Relaxed structures: Pm-3m SmRh(111) on F-43m AlSb(111)B

3 cells of SmRh(111) on 4 of AlSb(111)B, with [11-2] along [10-1]; the film is strained by +2.6% and +2.6% in the plane and −2.3% along its normal. The learned potential PET-MAD placed the film on the substrate, for up to three pairs of terminations. DFT then relaxed up to 6 Å on each side of the interface, with the rest of the substrate held and the rest of the film rigid, and the same atoms of each slab alone.

The interface (28 Al, 18 Rh, 28 Sb and 18 Sm atoms), relaxed in r2SCAN+rVV10:
92
Lattice="8.7189 0 0 4.3594 7.5508 0 0 0 50.4" pbc="T T F"
Sb 10.894 6.284 7.552
Al 8.963 7.416 9.25
Al 12.833 7.406 9.238
Al 10.907 4.047 9.253
Sb 2.177 1.253 9.774
Al 6.552 3.776 10.178
Sb 6.549 1.225 10.474
Sb 4.342 5.051 10.475
Sb 8.759 5.056 10.474
Al 2.178 1.259 12.738
Al 6.54 1.268 13.11
Al 4.369 5.029 13.111
Al 8.71 5.028 13.111
Sb 4.359 2.517 13.89
Sb 8.719 2.517 13.89
Sb 6.539 6.292 13.89
Sb 10.899 6.292 13.89
Al 4.359 2.517 16.56
Al 8.719 2.517 16.56
Al 6.539 6.292 16.56
Al 10.899 6.292 16.56
Sb 0 0 17.449
Sb 4.359 0 17.449
Sb 2.18 3.775 17.449
Sb 6.539 3.775 17.449
Al 0 0 20.119
Al 4.359 0 20.119
Al 2.18 3.775 20.119
Al 6.539 3.775 20.119
Sb 2.18 1.258 21.009
Sb 6.539 1.258 21.009
Sb 4.359 5.034 21.009
Sb 8.719 5.034 21.009
Al 2.18 1.258 23.678
Al 6.539 1.258 23.678
Al 4.359 5.034 23.678
Al 8.719 5.034 23.678
Sb 4.359 2.517 24.568
Sb 8.719 2.517 24.568
Sb 6.539 6.292 24.568
Sb 10.899 6.292 24.568
Al 8.722 2.448 27.206
Al 4.319 2.528 27.228
Al 6.541 6.245 27.196
Al 10.849 6.288 27.297
Sb 6.567 3.724 28.107
Sb 10.834 3.748 28.145
Sb 4.377 7.476 28.118
Sb 4.284 0.034 28.156
Al 3.497 0.973 30.547
Al 5.238 7.303 30.642
Al 7.041 4.076 30.705
Al 10.484 3.187 30.754
Sb 4.294 3.651 31.713
Sb 7.749 1.398 31.871
Rh 6.044 5.688 32.201
Rh 8.836 3.835 32.323
Sb 8.542 6.386 32.301
Rh 5.134 1.22 32.36
Sm 11.48 5.925 33.093
Sm 1.953 1.031 33.292
Sm 6.417 3.344 33.947
Rh 3.527 3.186 34.377
Rh 7.884 0.785 34.573
Rh 7.812 5.696 34.699
Sm 4.99 0.601 35.268
Sm 9.585 3.532 35.42
Sm 5.129 6.088 35.549
Rh 2.208 0.965 36.34
Rh 11.009 5.936 36.275
Rh 6.694 3.557 36.64
Sm 3.779 3.391 37.309
Sm 8.018 0.988 37.405
Sm 8.1 5.982 37.504
Rh 5.198 0.949 38.447
Rh 9.558 3.466 38.447
Rh 5.198 5.983 38.447
Sm 2.29 0.948 39.344
Sm 6.65 3.465 39.344
Sm 11.009 5.982 39.344
Rh 8.099 0.944 40.376
Rh 3.739 3.461 40.376
Rh 8.099 5.978 40.376
Sm 5.193 0.948 41.221
Sm 9.553 3.465 41.221
Sm 5.194 5.981 41.221
Rh 2.284 0.944 42.097
Rh 6.643 3.461 42.097
Rh 11.003 5.977 42.097
Sm 8.095 0.949 43.057
Sm 3.736 3.466 43.057
Sm 8.095 5.983 43.057

The strained slab of Pm-3m SmRh(111) alone (18 Rh and 18 Sm atoms), relaxed in r2SCAN+rVV10:
36
Lattice="8.7189 0 0 4.3594 7.5508 0 0 0 23.04" pbc="T T F"
Rh 8.854 4.496 6.343
Rh 6.392 5.903 6.347
Rh 8.87 7.338 6.349
Sm 2.134 1.035 6.911
Sm 6.491 3.223 6.886
Sm 11.134 5.906 6.888
Rh 8.027 0.863 8.06
Rh 3.696 3.396 8.06
Rh 8.038 5.912 8.326
Sm 5.1 0.83 8.904
Sm 9.461 3.447 8.895
Sm 5.188 5.915 8.904
Rh 2.233 0.864 9.882
Rh 6.586 3.411 9.853
Rh 10.93 5.918 9.852
Sm 8.042 0.877 10.821
Sm 3.677 3.39 10.821
Sm 8.044 5.902 10.965
Rh 5.13 0.884 11.906
Rh 9.489 3.401 11.906
Rh 5.13 5.918 11.906
Sm 2.222 0.883 12.802
Sm 6.581 3.4 12.802
Sm 10.941 5.917 12.802
Rh 8.03 0.879 13.835
Rh 3.671 3.396 13.835
Rh 8.03 5.913 13.835
Sm 5.125 0.882 14.68
Sm 9.484 3.399 14.68
Sm 5.125 5.916 14.68
Rh 2.215 0.878 15.556
Rh 6.575 3.395 15.556
Rh 10.934 5.912 15.556
Sm 8.027 0.884 16.515
Sm 3.667 3.401 16.515
Sm 8.027 5.918 16.515

The interface (28 Al, 18 Rh, 28 Sb and 18 Sm atoms), relaxed in r2SCAN+rVV10:
92
Lattice="8.7189 0 0 4.3594 7.5508 0 0 0 48" pbc="T T F"
Sb 4.366 0.295 7.345
Sb 2.45 3.615 7.343
Sb 6.287 3.62 7.345
Al 8.725 2.696 7.387
Al 6.704 6.192 7.385
Al 10.739 6.187 7.391
Sb 4.363 7.543 7.478
Al 4.37 0.004 10.031
Al 2.187 3.78 10.029
Al 6.548 3.781 10.03
Al 0.009 0.005 10.186
Sb 2.207 1.273 10.994
Sb 6.532 1.274 10.994
Sb 4.367 5.019 10.994
Sb 8.728 5.04 10.971
Al 2.18 1.258 13.649
Al 6.539 1.258 13.649
Al 4.359 5.034 13.649
Al 8.719 5.034 13.649
Sb 4.359 2.517 14.538
Sb 8.719 2.517 14.538
Sb 6.539 6.292 14.538
Sb 10.899 6.292 14.538
Al 4.359 2.517 17.208
Al 8.719 2.517 17.208
Al 6.539 6.292 17.208
Al 10.899 6.292 17.208
Sb 0 0 18.098
Sb 4.359 0 18.098
Sb 2.18 3.775 18.098
Sb 6.539 3.775 18.098
Al 0 0 20.767
Al 4.359 0 20.767
Al 2.18 3.775 20.767
Al 6.539 3.775 20.767
Sb 2.18 1.258 21.657
Sb 6.539 1.258 21.657
Sb 4.359 5.034 21.657
Sb 8.719 5.034 21.657
Al 2.18 1.258 24.327
Al 6.539 1.258 24.327
Al 4.359 5.034 24.327
Al 8.719 5.034 24.327
Sb 6.541 6.293 24.822
Sb 4.328 2.532 25.316
Sb 8.749 2.536 25.323
Sb 10.903 6.257 25.321
Al 6.55 6.286 27.347
Al 4.124 2.481 28.067
Al 8.816 2.742 28.077
Al 11.064 6.138 28.072
Sb 0.167 0.055 28.375
Sb 6.44 3.864 28.362
Sb 8.693 7.411 28.383
Sb 10.889 3.784 29.559
Al 6.527 6.262 30.154
Rh 3.297 1.441 30.31
Rh 8.289 3.978 30.315
Rh 3.664 5.916 30.287
Sm 9.142 1.335 31.221
Sm 5.156 3.477 31.207
Sm 9.659 6.489 31.222
Rh 10.897 3.782 32.228
Rh 6.532 1.256 32.52
Rh 6.533 6.311 32.487
Sm 3.536 1.241 33.248
Sm 3.699 6.221 33.25
Sm 8 3.866 33.255
Rh 9.432 1.278 34.167
Rh 5.045 3.759 34.172
Rh 9.451 6.276 34.163
Sm 6.532 1.244 35.199
Sm 10.886 3.771 35.193
Sm 6.541 6.289 35.27
Rh 3.628 1.246 36.234
Rh 7.987 3.763 36.234
Rh 3.628 6.28 36.234
Sm 0.72 1.245 37.13
Sm 5.079 3.762 37.13
Sm 9.439 6.279 37.13
Rh 6.528 1.242 38.163
Rh 10.888 3.758 38.163
Rh 6.528 6.275 38.163
Sm 3.623 1.245 39.008
Sm 7.982 3.762 39.008
Sm 12.342 6.279 39.008
Rh 9.432 1.241 39.884
Rh 5.073 3.758 39.884
Rh 9.432 6.274 39.884
Sm 6.525 1.246 40.844
Sm 10.884 3.763 40.844
Sm 6.525 6.28 40.844

The interface (28 Al, 18 Rh, 28 Sb and 18 Sm atoms), relaxed in r2SCAN+rVV10:
92
Lattice="8.7189 0 0 4.3594 7.5508 0 0 0 48" pbc="T T F"
Sb 4.366 0.295 7.143
Sb 2.45 3.615 7.141
Sb 6.287 3.62 7.143
Al 8.725 2.696 7.185
Al 6.704 6.192 7.182
Al 10.739 6.187 7.189
Sb 4.363 7.543 7.276
Al 4.37 0.004 9.829
Al 2.187 3.78 9.827
Al 6.548 3.781 9.828
Al 0.009 0.005 9.983
Sb 2.207 1.273 10.792
Sb 6.532 1.274 10.792
Sb 4.367 5.019 10.791
Sb 8.728 5.04 10.769
Al 2.18 1.258 13.446
Al 6.539 1.258 13.446
Al 4.359 5.034 13.446
Al 8.719 5.034 13.446
Sb 4.359 2.517 14.336
Sb 8.719 2.517 14.336
Sb 6.539 6.292 14.336
Sb 10.899 6.292 14.336
Al 4.359 2.517 17.006
Al 8.719 2.517 17.006
Al 6.539 6.292 17.006
Al 10.899 6.292 17.006
Sb 0 0 17.896
Sb 4.359 0 17.896
Sb 2.18 3.775 17.896
Sb 6.539 3.775 17.896
Al 0 0 20.565
Al 4.359 0 20.565
Al 2.18 3.775 20.565
Al 6.539 3.775 20.565
Sb 2.18 1.258 21.455
Sb 6.539 1.258 21.455
Sb 4.359 5.034 21.455
Sb 8.719 5.034 21.455
Al 2.18 1.258 24.125
Al 6.539 1.258 24.125
Al 4.359 5.034 24.125
Al 8.719 5.034 24.125
Sb 10.885 6.297 24.911
Sb 4.368 2.499 25.023
Sb 6.58 6.277 25.015
Sb 8.694 2.558 25.09
Al 10.902 6.332 27.524
Al 4.36 2.362 27.675
Al 6.738 6.16 27.704
Al 8.586 2.722 27.826
Sb 4.505 7.546 27.992
Sb 2.253 3.873 28.507
Sb 8.876 7.39 28.946
Sb 6.242 3.84 28.982
Al 9.114 1.375 30.207
Sm 12.243 6.16 30.743
Sm 8.742 4.441 30.817
Sm 3.795 2.265 30.914
Rh 5.657 4.3 31.635
Rh 9.546 7.066 31.62
Rh 1.224 2.105 32.21
Sm 6.743 6.891 32.622
Sm 6.91 1.77 32.651
Sm 11.223 4.439 33.228
Rh 8.278 4.318 33.721
Rh 12.684 6.927 33.688
Rh 3.897 1.799 33.755
Sm 5.452 4.293 34.689
Sm 9.641 6.896 34.695
Sm 9.687 1.724 34.881
Rh 6.762 1.77 35.566
Rh 6.808 6.764 35.56
Rh 11.13 4.227 35.819
Sm 3.879 1.738 36.752
Sm 8.239 4.255 36.752
Sm 12.598 6.771 36.752
Rh 9.686 1.735 37.678
Rh 5.327 4.252 37.678
Rh 9.686 6.769 37.678
Sm 6.782 1.735 38.554
Sm 11.142 4.252 38.554
Sm 6.782 6.769 38.554
Rh 3.878 1.736 39.576
Rh 8.237 4.253 39.576
Rh 12.597 6.77 39.576
Sm 9.687 1.733 40.544
Sm 5.328 4.25 40.544
Sm 9.687 6.767 40.544
Rh 6.779 1.73 41.053
Rh 11.139 4.246 41.053
Rh 6.779 6.763 41.053

The strained slab of Pm-3m SmRh(111) alone (18 Rh and 18 Sm atoms), relaxed in r2SCAN+rVV10:
36
Lattice="8.7189 0 0 4.3594 7.5508 0 0 0 23.04" pbc="T T F"
Sm 3.954 1.816 6.386
Sm 8.314 4.333 6.386
Sm 3.955 6.85 6.386
Rh 9.762 1.825 7.363
Rh 5.402 4.342 7.363
Rh 9.762 6.859 7.363
Sm 6.85 1.835 8.254
Sm 11.209 4.352 8.254
Sm 6.85 6.869 8.254
Rh 3.946 1.831 9.123
Rh 8.306 4.348 9.123
Rh 12.665 6.865 9.123
Sm 9.759 1.831 10.182
Sm 5.399 4.348 10.182
Sm 9.759 6.865 10.182
Rh 6.855 1.827 11.078
Rh 11.214 4.344 11.078
Rh 6.855 6.861 11.078
Sm 3.95 1.824 12.177
Sm 8.309 4.341 12.177
Sm 12.668 6.858 12.177
Rh 9.756 1.821 13.103
Rh 5.397 4.338 13.103
Rh 9.756 6.855 13.103
Sm 6.853 1.821 13.979
Sm 11.212 4.338 13.979
Sm 6.853 6.855 13.979
Rh 3.948 1.823 15.001
Rh 8.307 4.34 15.001
Rh 12.667 6.856 15.001
Sm 9.758 1.819 15.968
Sm 5.398 4.336 15.968
Sm 9.758 6.853 15.968
Rh 6.85 1.816 16.478
Rh 11.209 4.333 16.478
Rh 6.85 6.85 16.478
